Relaxed crystal structures

FeNbCl6 (P1), relaxed in r2SCAN+U:
{"group": "P1", "cell": {"a": 6.19, "b": 6.423, "c": 6.991, "alpha": 63.82, "beta": 64.93, "gamma": 61.2}, "sites": [["Fe", "1a", 0, 0, 0], ["Nb", "1a", 0.3201, 0.359, 0.0008], ["Cl", "1a", 0.1072, 0.4018, 0.7641], ["Cl", "1a", 0.2192, 0.9703, 0.2285], ["Cl", "1a", 0.3859, 0.7455, 0.7728], ["Cl", "1a", 0.5699, 0.2416, 0.2375], ["Cl", "1a", 0.7322, 0.1222, 0.7735], ["Cl", "1a", 0.9447, 0.5936, 0.2279]]}

FeNbCl6 (C2), relaxed in r2SCAN+U:
{"group": "C2", "cell": {"a": 6.2, "b": 11.246, "c": 6.332, "beta": 106.14}, "sites": [["Fe", "2a", 0, 0, 0], ["Nb", "2a", 0, 0.6796, 0], ["Cl", "4c", 0.7493, 0.0231, 0.2259], ["Cl", "4c", 0.2607, 0.1612, 0.2333], ["Cl", "4c", 0.2118, 0.8349, 0.2282]]}

FeNbCl6 (P-1), relaxed in r2SCAN+U:
{"group": "P-1", "cell": {"a": 6.121, "b": 6.167, "c": 6.625, "alpha": 62.68, "beta": 63.37, "gamma": 60.62}, "sites": [["Fe", "1a", 0, 0, 0], ["Nb", "1h", 0.5, 0.5, 0.5], ["Cl", "2i", 0.1018, 0.4097, 0.7449], ["Cl", "2i", 0.2547, 0.9027, 0.2492], ["Cl", "2i", 0.4084, 0.7398, 0.7483]]}

NaFeTcCl6 (C2), relaxed in r2SCAN+U:
{"group": "C2", "cell": {"a": 6.22, "b": 11.112, "c": 6.101, "beta": 89.35}, "sites": [["Fe", "2a", 0, 0, 0], ["Tc", "2a", 0, 0.6735, 0], ["Na", "2b", 0, 0.34, 0.5], ["Cl", "4c", 0.6752, 0.0201, 0.2251], ["Cl", "4c", 0.1877, 0.1611, 0.2279], ["Cl", "4c", 0.1429, 0.8318, 0.2214]]}

FeCrCl4 (P-1), relaxed in r2SCAN+U:
{"group": "P-1", "cell": {"a": 3.517, "b": 6.089, "c": 6.599, "alpha": 93.55, "beta": 90.61, "gamma": 90.46}, "sites": [["Fe", "1a", 0, 0, 0], ["Cr", "1f", 0.5, 0, 0.5], ["Cl", "2i", 0.0063, 0.2167, 0.6683], ["Cl", "2i", 0.4869, 0.236, 0.1543]]}
